Relaxed structures: Cd0.3125Mg0.6875Te/Cd0.3125Mg0.6875S0.1875Te0.8125 on Cd0.3125Mg0.6875S0.1875Te0.8125(001)

Each layer is strained to the substrate's lattice, and an alloy is one quasirandom cell.

Bulk Cd0.3125Mg0.6875Te, strained in its (001) plane (5 Cd, 11 Mg and 16 Te atoms), relaxed in r2SCAN+rVV10:
32
Lattice="8.9562 0 0 0 8.9562 0 0 0 13.3147" pbc="T T T"
Cd 4.464 0.008 0.833
Mg 4.457 4.497 0.831
Cd 8.954 4.492 0.832
Cd 0.011 8.952 0.832
Te 2.258 4.482 2.521
Te 6.68 4.509 2.494
Te 6.717 8.925 2.522
Te 2.237 0.007 2.556
Cd 6.724 2.247 4.174
Mg 2.254 2.259 4.186
Mg 2.257 6.706 4.181
Mg 6.739 6.703 4.184
Te 0.013 6.718 5.827
Te 4.497 6.718 5.826
Te 0.032 2.246 5.858
Te 4.462 2.243 5.865
Mg 4.496 4.495 7.49
Mg 8.938 4.495 7.49
Mg 4.492 8.943 7.488
Mg 8.941 8.946 7.488
Te 2.239 4.502 9.111
Te 2.24 8.917 9.12
Te 6.716 4.47 9.158
Te 6.715 8.937 9.152
Cd 2.234 2.233 10.792
Mg 6.694 2.219 10.791
Mg 2.254 6.701 10.796
Mg 6.699 6.703 10.813
Te 0.006 6.722 12.427
Te 8.919 2.241 12.454
Te 4.493 2.276 12.48
Te 4.469 6.699 12.463

Bulk Cd0.3125Mg0.6875S0.1875Te0.8125, strained in its (001) plane (5 Cd, 11 Mg, 3 S and 13 Te atoms), relaxed in r2SCAN+rVV10:
32
Lattice="8.9562 0 0 0 8.9562 0 0 0 12.6077" pbc="T T T"
Cd 4.524 8.79 0.593
Cd 8.943 8.916 0.702
Cd 4.603 4.605 0.781
Mg 8.757 4.507 0.933
Te 2.231 4.505 2.32
S 6.715 4.539 2.318
Te 2.286 8.928 2.344
Te 6.695 8.902 2.365
Cd 6.711 2.391 3.801
Mg 6.703 6.512 3.793
Mg 2.252 2.267 3.954
Mg 2.241 6.688 4.011
Te 4.548 6.657 5.529
Te 8.878 6.668 5.515
Te 4.507 2.315 5.558
Te 8.932 2.315 5.577
Mg 8.923 8.931 7.112
Mg 4.508 8.955 7.075
Mg 4.671 4.499 7.271
Mg 8.758 4.543 7.293
S 6.693 4.529 8.711
Te 2.259 4.575 8.652
Te 2.258 8.879 8.709
Te 6.695 8.92 8.753
Mg 6.74 2.435 10.048
Mg 6.526 6.532 10.231
Cd 2.236 2.281 10.252
Mg 2.436 6.682 10.445
S 4.546 6.637 11.743
Te 8.899 6.602 11.736
Te 4.585 2.285 11.782
Te 8.866 2.334 11.818

A superlattice of the two layers (18 Cd, 30 Mg, 4 S and 44 Te atoms), relaxed in r2SCAN:
96
Lattice="8.9562 0 0 0 8.9562 0 0 0 38.8835" pbc="T T T"
Cd 8.935 0.01 0.839
Cd 0.023 4.474 0.896
Mg 4.468 4.486 0.923
Cd 4.503 8.953 0.853
Te 2.235 0 2.542
Te 2.269 4.475 2.591
Te 6.701 4.504 2.551
Te 6.726 8.929 2.57
Mg 2.239 2.226 4.199
Cd 6.722 2.245 4.224
Mg 2.242 6.728 4.201
Mg 6.73 6.708 4.218
Te 4.483 6.72 5.84
Te 0.041 2.238 5.887
Te 4.441 2.236 5.883
Te 0.008 6.72 5.85
Mg 4.487 4.49 7.493
Mg 8.951 4.49 7.502
Mg 4.488 8.945 7.496
Mg 8.95 8.948 7.505
Te 2.244 4.518 9.117
Te 6.716 4.48 9.146
Te 2.246 8.916 9.118
Te 6.715 8.947 9.145
Cd 2.249 2.238 10.779
Mg 6.705 2.231 10.776
Mg 2.252 6.718 10.796
Mg 6.709 6.716 10.797
Te 8.927 2.233 12.426
Te 0.007 6.728 12.404
Te 4.475 6.695 12.438
Te 4.508 2.262 12.461
Cd 0 4.488 14.107
Mg 4.468 4.487 14.105
Cd 0.024 8.953 14.131
Cd 4.455 8.952 14.134
Te 2.267 4.476 15.777
Te 6.681 4.515 15.758
Te 6.721 8.925 15.803
Te 2.235 0.002 15.881
Cd 6.73 2.25 17.438
Mg 6.742 6.708 17.444
Mg 2.227 2.285 17.466
Mg 2.22 6.673 17.463
Te 0.015 2.333 19.128
Te 4.463 2.279 19.1
Te 8.945 6.63 19.103
Te 4.493 6.683 19.06
Cd 4.458 8.944 20.721
Cd 0.028 8.955 20.689
Cd 4.597 4.496 20.848
Mg 8.751 4.487 20.87
Te 2.182 4.481 22.336
S 6.752 4.51 22.311
Te 2.233 0.005 22.449
Te 6.732 8.933 22.357
Cd 6.747 2.392 23.835
Mg 6.723 6.511 23.752
Mg 2.215 2.296 24.012
Mg 2.23 6.668 24.007
Te 4.562 6.654 25.485
Te 8.868 6.659 25.512
Te 4.51 2.315 25.553
Te 8.926 2.321 25.643
Mg 4.513 8.942 27.043
Mg 8.917 8.915 27.108
Mg 4.677 4.507 27.235
Mg 8.752 4.555 27.307
Te 2.268 4.582 28.626
S 6.681 4.534 28.695
Te 2.263 8.868 28.683
Te 6.687 8.913 28.734
Mg 6.722 2.435 30.012
Cd 2.226 2.28 30.217
Mg 6.539 6.531 30.211
Mg 2.439 6.676 30.421
Te 4.581 2.292 31.742
S 4.555 6.633 31.694
Te 8.903 6.594 31.707
Te 8.849 2.349 31.78
Cd 4.553 8.786 33.135
Cd 4.61 4.612 33.345
Cd 8.915 8.923 33.256
Mg 8.751 4.511 33.517
Te 2.293 8.922 34.839
Te 2.236 4.515 34.881
S 6.713 4.552 34.9
Te 6.687 8.883 34.952
Mg 2.288 2.233 36.434
Cd 6.683 2.393 36.36
Mg 6.706 6.501 36.397
Mg 2.259 6.727 36.522
Te 0.018 2.264 38.021
Te 4.474 2.301 38.111
Te 4.516 6.656 38.101
Te 8.928 6.695 38.054
